Relaxed structures: ZrVBr6

Hydrostatic pressure was applied to ZrVBr6. The atoms and the lattice relaxed at each pressure.

ZrVBr6 (P-31m), spin-polarized, relaxed in vdW-DF2 (VASP):
{"group": "P-31m", "cell": {"a": 6.801, "c": 6.545}, "sites": [["Br", "6k", 0, 0.3149, 0.2526], ["V", "1b", 0, 0, 0.5], ["Zr", "1a", 0, 0, 0]]}

ZrVBr6 (P-31m), spin-polarized, relaxed in r2SCAN+D3(BJ)-ATM (our DFT code):
{"group": "P-31m", "cell": {"a": 6.662, "c": 6.357}, "sites": [["Br", "6k", 0, 0.3137, 0.2532], ["V", "1b", 0, 0, 0.5], ["Zr", "1a", 0, 0, 0]]}

ZrVBr6 (P-31m), at 1.5 GPa, spin-polarized, relaxed in r2SCAN+D3(BJ) (our DFT code):
{"group": "P-31m", "cell": {"a": 6.4, "c": 6.26}, "sites": [["Br", "6k", 0, 0.3263, 0.2544], ["V", "1b", 0, 0, 0.5], ["Zr", "1a", 0, 0, 0]]}

ZrVBr6 (P-31m), at 1.5 GPa, spin-polarized, relaxed in rVV10 (our DFT code):
{"group": "P-31m", "cell": {"a": 6.394, "c": 6.276}, "sites": [["Br", "6k", 0, 0.331, 0.2562], ["V", "1b", 0, 0, 0.5], ["Zr", "1a", 0, 0, 0]]}

ZrVBr6 (P-31m), at 1.5 GPa, spin-polarized, relaxed in vdW-DF2 (VASP):
{"group": "P-31m", "cell": {"a": 6.566, "c": 6.442}, "sites": [["Br", "6k", 0, 0.3258, 0.7463], ["V", "1b", 0, 0, 0.5], ["Zr", "1a", 0, 0, 0]]}

ZrVBr6 (P-31m), at 1.5 GPa, spin-polarized, relaxed in r2SCAN+D3(BJ)-ATM (our DFT code):
{"group": "P-31m", "cell": {"a": 6.417, "c": 6.269}, "sites": [["Br", "6k", 0, 0.3254, 0.2543], ["V", "1b", 0, 0, 0.5], ["Zr", "1a", 0, 0, 0]]}

ZrVBr6 (P-31m), at 1.5 GPa, spin-polarized, relaxed in HSE06+D3(BJ) (our DFT code):
{"group": "P-31m", "cell": {"a": 6.306, "c": 6.217}, "sites": [["Br", "6k", 0, 0.3295, 0.2532], ["V", "1b", 0, 0, 0.5], ["Zr", "1a", 0, 0, 0]]}

ZrVBr6 (P-31m), at 3 GPa, spin-polarized, relaxed in r2SCAN+D3(BJ) (our DFT code):
{"group": "P-31m", "cell": {"a": 6.271, "c": 6.189}, "sites": [["Br", "6k", 0, 0.3326, 0.2551], ["V", "1b", 0, 0, 0.5], ["Zr", "1a", 0, 0, 0]]}

ZrVBr6 (P-31m), at 3 GPa, spin-polarized, relaxed in rVV10 (our DFT code):
{"group": "P-31m", "cell": {"a": 6.281, "c": 6.205}, "sites": [["Br", "6k", 0, 0.3367, 0.2568], ["V", "1b", 0, 0, 0.5], ["Zr", "1a", 0, 0, 0]]}

ZrVBr6 (P-31m), at 3 GPa, spin-polarized, relaxed in vdW-DF2 (VASP):
{"group": "P-31m", "cell": {"a": 6.43, "c": 6.359}, "sites": [["Br", "6k", 0, 0.3323, 0.2545], ["V", "1b", 0, 0, 0.5], ["Zr", "1a", 0, 0, 0]]}

ZrVBr6 (P-31m), at 3 GPa, spin-polarized, relaxed in r2SCAN+D3(BJ)-ATM (our DFT code):
{"group": "P-31m", "cell": {"a": 6.284, "c": 6.197}, "sites": [["Br", "6k", 0, 0.332, 0.255], ["V", "1b", 0, 0, 0.5], ["Zr", "1a", 0, 0, 0]]}

ZrVBr6 (P-31m), at 3 GPa, spin-polarized, relaxed in HSE06+D3(BJ) (our DFT code):
{"group": "P-31m", "cell": {"a": 6.189, "c": 6.145}, "sites": [["Br", "6k", 0, 0.3354, 0.2541], ["V", "1b", 0, 0, 0.5], ["Zr", "1a", 0, 0, 0]]}

ZrVBr6 (P-31m), at 4.5 GPa, spin-polarized, relaxed in r2SCAN+D3(BJ) (our DFT code):
{"group": "P-31m", "cell": {"a": 6.18, "c": 6.128}, "sites": [["Br", "6k", 0, 0.3372, 0.2557], ["V", "1b", 0, 0, 0.5], ["Zr", "1a", 0, 0, 0]]}

ZrVBr6 (P-31m), at 4.5 GPa, spin-polarized, relaxed in rVV10 (our DFT code):
{"group": "P-31m", "cell": {"a": 6.197, "c": 6.143}, "sites": [["Br", "6k", 0, 0.3409, 0.2573], ["V", "1b", 0, 0, 0.5], ["Zr", "1a", 0, 0, 0]]}

ZrVBr6 (P-31m), at 4.5 GPa, spin-polarized, relaxed in vdW-DF2 (VASP):
{"group": "P-31m", "cell": {"a": 6.332, "c": 6.288}, "sites": [["Br", "6k", 0, 0.337, 0.7448], ["V", "1b", 0, 0, 0.5], ["Zr", "1a", 0, 0, 0]]}

ZrVBr6 (P-31m), at 4.5 GPa, spin-polarized, relaxed in r2SCAN+D3(BJ)-ATM (our DFT code):
{"group": "P-31m", "cell": {"a": 6.191, "c": 6.136}, "sites": [["Br", "6k", 0, 0.3366, 0.2557], ["V", "1b", 0, 0, 0.5], ["Zr", "1a", 0, 0, 0]]}

ZrVBr6 (P-31m), at 4.5 GPa, spin-polarized, relaxed in HSE06+D3(BJ) (our DFT code):
{"group": "P-31m", "cell": {"a": 6.103, "c": 6.083}, "sites": [["Br", "6k", 0, 0.3397, 0.2548], ["V", "1b", 0, 0, 0.5], ["Zr", "1a", 0, 0, 0]]}
